Relaxed point defects in Bi3SbTe6 (R3m)

Each is one defect in a periodic cell, named by the atoms that it adds and removes. Nearby atoms may have rearranged, and its site needn't be the most stable one. Unless it was free, the lattice is the bulk crystal's, which may come from another functional.

Te in place of one Sb atom (Bi21Sb6Te43, charge -1), relaxed in r2SCAN+rVV10:
70
Lattice="-8.7318 -7.5619 0 2.1829 -11.3429 0 0 -2.5206 20.9051" pbc="T T T"
Bi -6.546 -18.899 0.016
Bi -6.569 -11.383 0.024
Bi -4.356 -7.609 -0.001
Te -6.543 -13.922 1.742
Te -2.178 -13.898 1.71
Te -4.377 -10.109 1.734
Te -0.054 -10.116 1.724
Te -6.566 -6.312 1.749
Te -2.204 -6.35 1.745
Te -0.002 -2.651 1.789
Te -6.545 -16.378 4.729
Te -4.345 -12.585 4.715
Te 0.024 -12.606 4.725
Te -6.529 -8.812 4.718
Te -2.161 -8.808 4.732
Te 0.017 -5.056 4.739
Te -4.353 -5.025 4.723
Bi -6.538 -18.891 6.463
Bi -4.365 -15.115 6.465
Bi -6.538 -11.332 6.463
Bi -2.176 -11.339 6.458
Bi 0 -7.551 6.479
Bi -4.36 -7.545 6.461
Bi -2.181 -3.772 6.47
Te -4.364 -17.588 8.501
Te -6.539 -13.835 8.533
Te -2.189 -13.844 8.522
Te -4.356 -10.061 8.52
Te -0.001 -10.082 8.542
Te -2.18 -6.29 8.545
Te -0.004 -2.515 8.517
Bi -6.554 -8.806 10.538
Bi -6.55 -16.374 10.58
Bi -2.192 -16.361 10.587
Bi -4.377 -12.582 10.587
Bi -0.001 -12.595 10.579
Bi -2.178 -8.806 10.6
Bi 0.003 -5.025 10.59
Te -6.558 -18.895 12.297
Te -4.388 -15.099 12.337
Te -6.557 -11.252 12.304
Te -2.185 -11.325 12.332
Te -4.402 -7.538 12.314
Te 0.002 -7.543 12.339
Te -2.192 -3.771 12.326
Te -6.523 -13.439 15.046
Te -2.164 -13.853 15.246
Te -2.145 -6.302 15.243
Te -4.386 -17.71 15.267
Te 0.043 -10.144 15.259
Te -4.318 -9.992 15.268
Te -0.022 -2.473 15.282
Te -6.534 -16.55 16.775
Sb -4.436 -12.563 16.825
Sb 0.078 -5.035 16.819
Sb -2.166 -16.355 16.949
Sb -2.171 -8.783 16.943
Sb -0.015 -12.652 16.95
Sb -6.547 -8.863 16.977
Te -4.409 -15.155 18.772
Te -4.351 -7.573 18.837
Te 0.065 -7.597 18.819
Te -0.021 -15.195 18.858
Te -6.554 -11.405 18.874
Te -2.197 -11.335 18.872
Te -6.559 -19.111 18.975
Bi -2.194 -13.911 20.843
Bi -4.373 -17.659 20.894
Bi -0.014 -10.111 20.873
Bi -2.119 -6.342 20.9

Te in place of one Bi atom (Bi47Sb16Te97, charge +1), relaxed in r2SCAN+rVV10:
160
Lattice="-17.4635 0 0 -8.7318 -15.1239 0 -8.7318 5.0413 20.9051" pbc="T T T"
Bi -19.642 -11.345 0.012
Bi -15.281 -11.345 0.013
Bi -21.827 -7.568 0.018
Bi -17.462 -7.569 0.012
Bi -13.1 -7.565 0.02
Bi -8.731 -7.555 0.017
Bi -10.904 -3.788 0.017
Bi -6.555 -3.791 0.019
Bi -13.08 -0.012 0
Bi -8.729 -0.001 0.018
Bi -4.379 -0.015 -0.002
Te -24.095 -13.912 1.7
Te -10.823 -13.919 1.692
Te -8.729 -10.077 1.748
Te -13.088 -2.526 1.749
Te -4.367 -2.527 1.749
Te -17.464 -2.417 1.695
Te -19.65 -13.863 1.759
Te -15.269 -13.864 1.758
Te -21.829 -10.093 1.758
Te -17.459 -10.085 1.757
Te -13.091 -10.092 1.757
Te -19.637 -6.3 1.758
Te -15.286 -6.295 1.757
Te -10.913 -6.304 1.758
Te -6.544 -6.306 1.759
Te -8.727 -2.521 1.759
Te -26.196 -12.602 4.743
Te -21.857 -12.614 4.716
Te -17.466 -12.605 4.728
Te -13.078 -12.615 4.722
Te -24.016 -8.823 4.737
Te -19.651 -8.82 4.729
Te -15.281 -8.82 4.729
Te -10.915 -8.823 4.737
Te -21.831 -5.04 4.737
Te -17.469 -5.012 4.718
Te -13.1 -5.039 4.738
Te -8.734 -5.041 4.736
Te -19.65 -1.262 4.745
Te -15.281 -1.26 4.744
Te -10.918 -1.261 4.738
Te -6.549 -1.261 4.737
Bi -24.013 -11.34 6.471
Bi -19.649 -11.343 6.452
Bi -15.276 -11.343 6.453
Bi -10.91 -11.341 6.471
Bi -21.829 -7.56 6.467
Bi -17.462 -7.555 6.452
Bi -13.095 -7.56 6.467
Bi -8.73 -7.559 6.468
Bi -19.647 -3.778 6.471
Bi -15.279 -3.778 6.47
Bi -10.912 -3.78 6.468
Bi -6.548 -3.78 6.468
Bi -17.462 0.002 6.475
Bi -13.097 0.002 6.47
Bi -8.73 0.001 6.467
Bi -4.364 0 6.471
Te -26.197 -10.083 8.524
Te -21.828 -10.084 8.518
Te -17.463 -10.081 8.493
Te -13.102 -10.083 8.517
Te -24.014 -6.301 8.522
Te -19.644 -6.303 8.517
Te -15.285 -6.301 8.517
Te -10.918 -6.301 8.522
Te -21.832 -2.52 8.524
Te -17.466 -2.519 8.526
Te -13.101 -2.519 8.523
Te -8.734 -2.519 8.522
Te -19.648 1.261 8.527
Te -15.283 1.261 8.527
Te -10.917 1.265 8.517
Te -6.551 1.265 8.517
Bi -28.381 -8.823 10.567
Bi -24.015 -8.824 10.567
Bi -19.648 -8.825 10.565
Bi -15.283 -8.824 10.565
Bi -26.198 -5.044 10.569
Bi -21.832 -5.045 10.567
Bi -17.466 -5.044 10.566
Bi -13.1 -5.044 10.567
Bi -24.016 -1.263 10.567
Bi -19.652 -1.264 10.569
Bi -15.282 -1.264 10.569
Bi -10.917 -1.263 10.567
Bi -21.833 2.519 10.566
Bi -17.466 2.52 10.57
Bi -13.1 2.519 10.566
Bi -8.735 2.519 10.566
Te -28.377 -11.342 12.303
Te -24.008 -11.344 12.303
Te -19.642 -11.343 12.302
Te -15.281 -11.342 12.301
Te -26.192 -7.564 12.304
Te -21.824 -7.566 12.302
Te -17.461 -7.565 12.3
Te -13.098 -7.564 12.303
Te -24.009 -3.783 12.303
Te -19.644 -3.785 12.303
Te -15.278 -3.784 12.303
Te -10.912 -3.782 12.304
Te -21.829 0 12.303
Te -17.462 -0.002 12.31
Te -13.094 0 12.303
Te -8.73 0.002 12.302
Te -17.466 -10.082 15.248
Te -30.562 -10.082 15.256
Te -26.197 -10.086 15.258
Te -21.831 -10.083 15.255
Te -28.378 -6.299 15.254
Te -24.016 -6.3 15.254
Te -19.649 -6.303 15.256
Te -15.284 -6.3 15.255
Te -26.196 -2.52 15.255
Te -21.828 -2.518 15.257
Te -17.465 -2.533 15.266
Te -13.102 -2.517 15.258
Te -24.012 1.263 15.256
Te -19.657 1.268 15.265
Te -15.274 1.265 15.264
Te -10.915 1.262 15.255
Sb -28.371 -8.812 16.916
Sb -24.013 -8.814 16.916
Sb -19.65 -8.82 16.902
Sb -15.273 -8.818 16.901
Sb -26.192 -5.039 16.916
Sb -21.836 -5.041 16.916
Sb -17.463 -5.043 16.91
Sb -13.086 -5.04 16.916
Sb -24.014 -1.266 16.916
Sb -19.65 -1.263 16.922
Sb -15.271 -1.264 16.923
Sb -10.907 -1.265 16.917
Sb -21.827 2.523 16.91
Sb -17.459 2.529 16.923
Sb -13.092 2.522 16.909
Sb -8.728 2.516 16.902
Te -30.559 -7.561 18.859
Te -26.194 -7.562 18.862
Te -21.831 -7.562 18.859
Te -17.462 -7.586 18.887
Te -28.378 -3.782 18.862
Te -24.012 -3.782 18.862
Te -19.65 -3.783 18.868
Te -15.279 -3.784 18.867
Te -26.195 -0.003 18.859
Te -21.832 -0.001 18.867
Te -17.463 0 18.861
Te -13.095 -0.002 18.867
Te -24.03 3.793 18.887
Te -19.646 3.784 18.867
Te -15.279 3.782 18.867
Te -10.9 3.787 18.884
Te -17.461 -10.087 20.826
Bi -19.642 -6.286 20.9
Bi -15.282 -6.286 20.902
Bi -10.931 1.246 20.902
Bi -23.994 1.253 20.901

Te in place of one Sb atom (Bi48Sb15Te97, charge +1), relaxed in r2SCAN+rVV10:
160
Lattice="-17.4635 0 0 -8.7318 -15.1239 0 -8.7318 5.0413 20.9051" pbc="T T T"
Bi -17.462 -15.12 0
Bi -13.087 -7.545 0
Bi -4.372 -7.547 0.001
Te -24.011 -13.853 1.735
Te -19.645 -13.851 1.731
Te -15.276 -13.851 1.73
Te -10.911 -13.851 1.734
Te -21.827 -10.072 1.731
Te -17.461 -10.071 1.73
Te -13.095 -10.071 1.729
Te -8.729 -10.066 1.728
Te -19.644 -6.29 1.729
Te -15.278 -6.29 1.73
Te -10.911 -6.286 1.731
Te -6.543 -6.286 1.728
Te -17.46 -2.51 1.734
Te -13.092 -2.51 1.728
Te -8.727 -2.505 1.726
Te -4.364 -2.51 1.726
Te -26.197 -12.601 4.729
Te -21.829 -12.6 4.729
Te -17.465 -12.6 4.732
Te -13.102 -12.599 4.73
Te -24.013 -8.821 4.73
Te -19.647 -8.821 4.732
Te -15.284 -8.821 4.731
Te -10.917 -8.82 4.73
Te -21.83 -5.04 4.73
Te -17.464 -5.042 4.73
Te -13.1 -5.04 4.73
Te -8.733 -5.038 4.728
Te -19.649 -1.259 4.73
Te -15.282 -1.259 4.729
Te -10.916 -1.257 4.73
Te -6.55 -1.256 4.73
Bi -24.009 -11.341 6.461
Bi -19.645 -11.341 6.462
Bi -15.279 -11.341 6.463
Bi -10.913 -11.341 6.461
Bi -21.827 -7.56 6.463
Bi -17.462 -7.558 6.462
Bi -13.096 -7.56 6.463
Bi -8.729 -7.561 6.461
Bi -19.643 -3.779 6.462
Bi -15.279 -3.778 6.462
Bi -10.914 -3.777 6.462
Bi -6.545 -3.777 6.462
Bi -17.461 0.003 6.461
Bi -13.096 0.004 6.462
Bi -8.73 0.003 6.464
Bi -4.363 0.004 6.462
Te -26.196 -10.079 8.514
Te -21.829 -10.079 8.519
Te -17.468 -10.08 8.537
Te -13.101 -10.079 8.519
Te -24.013 -6.298 8.511
Te -19.648 -6.303 8.519
Te -15.282 -6.302 8.519
Te -10.915 -6.299 8.512
Te -21.83 -2.518 8.514
Te -17.465 -2.518 8.515
Te -13.098 -2.518 8.514
Te -8.732 -2.519 8.512
Te -19.648 1.264 8.515
Te -15.281 1.263 8.515
Te -10.914 1.264 8.519
Te -6.553 1.265 8.519
Bi -28.379 -8.825 10.56
Bi -24.018 -8.825 10.558
Bi -19.651 -8.822 10.573
Bi -15.283 -8.824 10.569
Bi -26.198 -5.042 10.555
Bi -21.831 -5.039 10.559
Bi -17.465 -5.041 10.563
Bi -13.1 -5.04 10.559
Bi -24.012 -1.262 10.559
Bi -19.647 -1.261 10.563
Bi -15.284 -1.261 10.563
Bi -10.919 -1.262 10.558
Bi -21.83 2.518 10.562
Bi -17.466 2.518 10.563
Bi -13.101 2.518 10.563
Bi -8.734 2.518 10.571
Te -28.375 -11.342 12.297
Te -24.01 -11.342 12.296
Te -19.645 -11.344 12.302
Te -15.276 -11.344 12.302
Te -26.194 -7.562 12.29
Te -21.847 -7.55 12.309
Te -17.46 -7.56 12.302
Te -13.083 -7.552 12.311
Te -24.009 -3.778 12.289
Te -19.644 -3.779 12.297
Te -15.277 -3.78 12.297
Te -10.915 -3.778 12.29
Te -21.826 0 12.297
Te -17.46 0 12.298
Te -13.094 -0.001 12.297
Te -8.73 -0.016 12.309
Te -30.565 -10.07 15.232
Te -26.197 -10.079 15.235
Te -21.83 -10.071 15.234
Te -17.466 -10.071 15.235
Te -28.377 -6.286 15.224
Te -24.025 -6.28 15.232
Te -19.646 -6.291 15.232
Te -15.286 -6.291 15.232
Te -26.195 -2.521 15.23
Te -21.819 -2.501 15.235
Te -17.465 -2.508 15.232
Te -13.11 -2.503 15.236
Te -24.015 1.275 15.232
Te -19.648 1.275 15.232
Te -15.283 1.274 15.234
Te -10.915 1.274 15.232
Sb -28.383 -8.83 16.895
Sb -24.003 -8.831 16.897
Sb -19.639 -8.813 16.898
Sb -15.282 -8.812 16.899
Te -26.194 -5.026 16.906
Sb -21.795 -5.017 16.9
Sb -17.46 -5.028 16.893
Sb -13.124 -5.019 16.9
Sb -23.986 -1.226 16.899
Sb -19.634 -1.24 16.887
Sb -15.285 -1.241 16.889
Sb -10.93 -1.228 16.896
Sb -21.825 2.535 16.893
Sb -17.461 2.529 16.889
Sb -13.095 2.533 16.893
Sb -8.728 2.537 16.899
Te -30.564 -7.551 18.837
Te -17.464 -7.553 18.838
Te -26.197 -7.537 18.814
Te -21.827 -7.55 18.836
Te -28.372 -3.776 18.817
Te -24.015 -3.772 18.82
Te -19.65 -3.772 18.833
Te -15.278 -3.773 18.834
Te -26.195 0.011 18.837
Te -21.834 0.01 18.833
Te -17.464 0.012 18.839
Te -13.092 0.008 18.834
Te -24.013 3.792 18.839
Te -19.648 3.798 18.834
Te -15.28 3.799 18.833
Te -10.914 3.792 18.838
Bi -30.568 -10.069 20.893
Bi -21.819 -10.068 20.892
Bi -17.463 -10.072 20.896
Bi -28.384 -6.293 20.901
Bi -24.005 -6.293 20.9
Bi -19.643 -6.297 20.892
Bi -15.283 -6.298 20.894
Bi -26.193 -2.505 20.902
Bi -17.462 -2.51 20.891
Bi -24.016 1.276 20.892
Bi -19.649 1.277 20.887
Bi -15.272 1.277 20.884
Bi -10.907 1.276 20.891

Sb in place of one Te atom (Bi48Sb17Te95, charge -1), relaxed in r2SCAN+rVV10:
160
Lattice="-17.4635 0 0 -8.7318 -15.1239 0 -8.7318 5.0413 20.9051" pbc="T T T"
Bi -17.466 -15.106 0.01
Bi -21.824 -7.557 0.012
Bi -13.107 -7.557 0.009
Bi -10.92 -3.77 -0.002
Te -24.019 -13.857 1.724
Te -19.659 -13.864 1.736
Te -15.279 -13.865 1.738
Te -10.916 -13.855 1.723
Te -21.846 -10.074 1.737
Te -13.09 -10.071 1.738
Te -8.736 -10.08 1.724
Te -19.655 -6.285 1.737
Te -15.275 -6.283 1.738
Te -10.916 -6.291 1.739
Te -6.555 -6.29 1.739
Te -17.468 -2.508 1.722
Te -13.111 -2.507 1.722
Te -8.735 -2.512 1.739
Te -4.363 -2.507 1.724
Te -17.469 -10.076 1.751
Te -26.195 -12.602 4.737
Te -21.829 -12.603 4.735
Te -17.464 -12.603 4.729
Te -13.098 -12.603 4.732
Te -24.013 -8.821 4.732
Te -19.649 -8.823 4.728
Te -15.281 -8.824 4.727
Te -10.915 -8.821 4.732
Te -21.83 -5.04 4.733
Te -17.463 -5.042 4.732
Te -13.097 -5.042 4.732
Te -8.731 -5.042 4.733
Te -19.646 -1.26 4.737
Te -15.279 -1.261 4.736
Te -10.914 -1.26 4.732
Te -6.549 -1.26 4.732
Bi -24.01 -11.34 6.467
Bi -19.642 -11.34 6.463
Bi -15.282 -11.34 6.463
Bi -10.914 -11.34 6.466
Bi -21.826 -7.562 6.464
Bi -17.462 -7.564 6.461
Bi -13.099 -7.562 6.464
Bi -8.73 -7.561 6.467
Bi -19.645 -3.781 6.467
Bi -15.278 -3.781 6.466
Bi -10.913 -3.78 6.466
Bi -6.548 -3.779 6.467
Bi -17.461 0.002 6.472
Bi -13.094 0.001 6.466
Bi -8.73 0.004 6.464
Bi -4.366 0.002 6.466
Te -26.198 -10.08 8.526
Te -21.829 -10.081 8.528
Te -17.466 -10.08 8.529
Te -13.102 -10.081 8.529
Te -24.014 -6.3 8.525
Te -19.647 -6.301 8.528
Te -15.284 -6.301 8.527
Te -10.918 -6.3 8.525
Te -21.831 -2.519 8.526
Te -17.464 -2.518 8.523
Te -13.097 -2.52 8.526
Te -8.734 -2.518 8.525
Te -19.648 1.264 8.524
Te -15.28 1.263 8.525
Te -10.915 1.263 8.528
Te -6.552 1.263 8.528
Bi -28.38 -8.824 10.577
Bi -24.016 -8.825 10.577
Bi -19.651 -8.822 10.58
Bi -15.282 -8.823 10.58
Bi -26.198 -5.043 10.574
Bi -21.833 -5.041 10.577
Bi -17.467 -5.037 10.58
Bi -13.1 -5.041 10.577
Bi -24.014 -1.262 10.577
Bi -19.649 -1.26 10.578
Bi -15.283 -1.261 10.578
Bi -10.918 -1.262 10.577
Bi -21.829 2.516 10.58
Bi -17.466 2.519 10.578
Bi -13.103 2.518 10.58
Bi -8.735 2.519 10.581
Te -28.376 -11.343 12.314
Te -24.016 -11.343 12.314
Te -19.651 -11.34 12.32
Te -15.277 -11.345 12.317
Te -26.195 -7.56 12.312
Te -21.833 -7.558 12.314
Te -17.465 -7.554 12.318
Te -13.097 -7.56 12.313
Te -24.014 -3.78 12.313
Te -19.649 -3.774 12.313
Te -15.281 -3.776 12.314
Te -10.914 -3.78 12.312
Te -21.829 -0.002 12.315
Te -17.463 0.001 12.314
Te -13.1 -0.001 12.314
Te -8.732 0 12.314
Sb -17.464 -10.073 15.075
Te -30.566 -10.082 15.231
Te -21.825 -10.083 15.235
Te -28.382 -6.297 15.248
Te -24.009 -6.299 15.249
Te -19.638 -6.298 15.231
Te -15.287 -6.295 15.229
Te -26.196 -2.509 15.248
Te -21.831 -2.512 15.249
Te -17.462 -2.518 15.243
Te -24.009 1.275 15.225
Te -19.649 1.267 15.243
Te -15.277 1.266 15.243
Te -10.916 1.273 15.236
Te -26.193 -10.077 15.252
Te -13.095 -2.516 15.252
Sb -19.552 -8.868 16.775
Sb -15.368 -8.864 16.776
Sb -8.729 2.64 16.774
Sb -28.392 -8.811 16.911
Sb -23.993 -8.81 16.913
Sb -26.192 -5.032 16.908
Sb -21.821 -5.049 16.909
Sb -17.46 -5.045 16.903
Sb -13.101 -5.05 16.911
Sb -19.645 -1.254 16.895
Sb -15.276 -1.254 16.895
Sb -24.024 -1.234 16.911
Sb -10.9 -1.239 16.912
Sb -21.837 2.536 16.902
Sb -17.46 2.529 16.895
Sb -13.084 2.533 16.906
Te -26.199 -7.554 18.85
Te -17.466 -7.558 18.838
Te -24.015 -3.776 18.848
Te -19.647 -3.774 18.84
Te -15.284 -3.775 18.843
Te -21.83 0.008 18.841
Te -17.466 0.006 18.848
Te -13.102 0.006 18.843
Te -24.019 3.789 18.836
Te -19.649 3.786 18.842
Te -15.284 3.786 18.843
Te -10.916 3.788 18.84
Te -30.536 -7.54 18.866
Te -21.863 -7.537 18.869
Te -28.38 -3.775 18.85
Te -26.199 -0.029 18.869
Bi -30.571 -10.066 20.874
Bi -21.827 -10.066 20.876
Bi -17.467 -10.073 20.88
Bi -28.39 -6.297 20.894
Bi -24.009 -6.297 20.895
Bi -19.655 -6.3 20.875
Bi -15.28 -6.303 20.876
Bi -26.198 -2.505 20.895
Bi -17.466 -2.514 20.903
Bi -24.027 1.269 20.874
Bi -15.282 1.272 20.903
Bi -10.909 1.271 20.875
